Relaxed point defects in K3ReN3 (P21/c)

Each is one defect in a periodic cell, named by the atoms that it adds and removes. Nearby atoms may have rearranged, and its site needn't be the most stable one. Unless it was free, the lattice is the bulk crystal's, which may come from another functional.

One N vacancy (K36N35Re12, net moment 1 μB), relaxed in r2SCAN:
83
Lattice="-7.4567 -6.774 -0.0126 0.9828 -6.774 -10.8696 0 -20.322 0" pbc="T T T"
N -4.662 -28.431 -10.467
N -4.686 -21.627 -10.492
N -4.707 -14.868 -10.483
K -1.758 -28.384 -10.264
Re -5.362 -23.267 -10.254
Re -5.365 -16.52 -10.267
Re -5.361 -30.064 -10.235
K -1.782 -21.578 -10.177
K -1.777 -14.826 -10.219
N 0.138 -23.322 -9.945
N 0.134 -16.562 -9.934
N 0.139 -9.838 -9.912
K -6.362 -12.993 -9.265
K -6.266 -26.509 -9.237
K -6.305 -19.723 -9.233
N -4.438 -17.449 -9.067
N -4.488 -24.175 -9.002
N -4.521 -10.674 -8.969
K -1.9 -24.918 -8.892
K -1.86 -18.226 -8.87
K -1.921 -11.432 -8.843
K -3.908 -14.954 -7.653
N -1.263 -7.124 -7.674
K -3.909 -28.346 -7.592
K -4.017 -21.597 -7.606
N -1.45 -20.76 -7.47
N -1.416 -13.998 -7.475
K 0.333 -23.061 -7.235
K 0.367 -16.308 -7.227
K 0.339 -9.556 -7.211
N -6.039 -26.757 -6.538
N -6.056 -19.917 -6.525
K -4.176 -24.956 -6.295
K -4.077 -18.247 -6.34
K -4.274 -11.525 -6.286
Re -0.544 -19.885 -6.214
Re -0.558 -13.091 -6.208
Re -0.744 -6.267 -6.207
N -1.356 -24.934 -5.962
N -1.189 -18.235 -5.962
N -1.259 -11.461 -5.96
N -5.102 -15.803 -5.214
N -5.206 -22.545 -5.066
N -5.186 -9.045 -5.068
Re -5.858 -27.723 -4.829
Re -5.858 -20.898 -4.82
K -2.331 -22.552 -4.704
K -2.27 -15.796 -4.722
Re -5.806 -14.238 -4.714
K -2.27 -9.046 -4.68
N -0.263 -7.245 -4.627
N -0.356 -20.871 -4.511
N -0.356 -14.054 -4.496
K -6.771 -24.48 -3.804
K -6.73 -17.685 -3.824
K -6.823 -10.945 -3.811
N -4.989 -26.829 -3.559
N -4.959 -20.011 -3.564
N -4.897 -13.274 -3.539
K -2.382 -19.19 -3.432
K -2.366 -12.413 -3.425
K -2.454 -5.633 -3.396
K -4.539 -22.583 -2.165
K -4.527 -9.072 -2.184
K -4.477 -15.847 -2.123
N -1.97 -23.382 -1.975
N -1.895 -16.614 -2.045
N -1.93 -9.825 -2.005
K -0.105 -21.094 -1.812
K -0.111 -14.299 -1.784
K -0.102 -7.523 -1.788
N -6.522 -24.238 -1.087
N -6.537 -17.46 -1.102
N -6.561 -10.68 -1.122
K -4.617 -19.207 -0.843
Re -1.025 -17.52 -0.787
K -4.617 -12.416 -0.846
Re -1.033 -10.746 -0.773
K -4.632 -5.674 -0.836
Re -1.056 -3.994 -0.767
N -1.698 -19.163 -0.566
N -1.704 -12.388 -0.53
N -1.725 -5.64 -0.544

One interstitial H atom (HK24N24Re8, charge +1), loosely relaxed in r2SCAN:
57
Lattice="7.4567 -6.774 0.0126 7.4567 6.774 0.0126 -0.9828 0 10.8696" pbc="T T T"
N 9.24 -1.267 0.418
N 1.783 -1.231 0.481
Re 8.57 -2.919 0.645
K 12.084 -1.224 0.75
Re 8.555 3.896 0.735
K 4.686 -1.212 0.785
N 6.61 -2.968 0.992
N 6.592 3.857 1.031
K 7.563 -6.109 1.709
K 7.641 0.656 1.693
N 9.477 -3.851 1.874
N 9.411 3.001 2.024
K 4.62 2.179 2.124
K 11.989 2.199 2.076
K 2.403 -1.159 3.299
K 9.902 -1.214 3.303
N 4.987 -0.429 3.504
N 12.49 -0.391 3.502
K 6.849 -2.703 3.684
K 6.827 4.007 3.733
N 7.853 0.436 4.402
N 0.408 0.528 4.464
K 2.391 2.242 4.595
K 9.777 2.173 4.681
Re 5.894 0.464 4.758
Re 13.323 0.552 4.756
N 5.163 -4.592 4.956
N 5.224 2.11 5.041
N 8.805 -2.161 5.849
N 8.639 4.706 5.885
K 4.038 -2.115 6.144
Re 0.515 -0.452 6.121
Re 8.092 -0.528 6.11
K 11.636 -2.206 6.227
N 6.135 -0.565 6.449
N 13.542 -0.414 6.51
K 6.792 -3.603 7.072
K 7.129 2.681 7.179
N 8.95 0.398 7.375
N 1.497 0.371 7.516
K 4.13 1.183 7.581
K 11.51 1.171 7.568
H 1.128 1.292 7.807
K 1.948 -2.186 8.845
K 9.427 -2.216 8.755
N 4.53 -3.011 8.878
N 4.552 3.768 8.911
K 6.366 -0.654 9.194
K 6.343 6.102 9.235
N 7.365 -3.896 9.784
N 7.392 2.922 9.888
Re 5.41 -3.923 10.148
K 9.315 1.164 10.097
Re 5.425 2.873 10.19
K 1.896 1.204 10.34
N 4.746 1.226 10.442
N 12.166 1.216 10.426
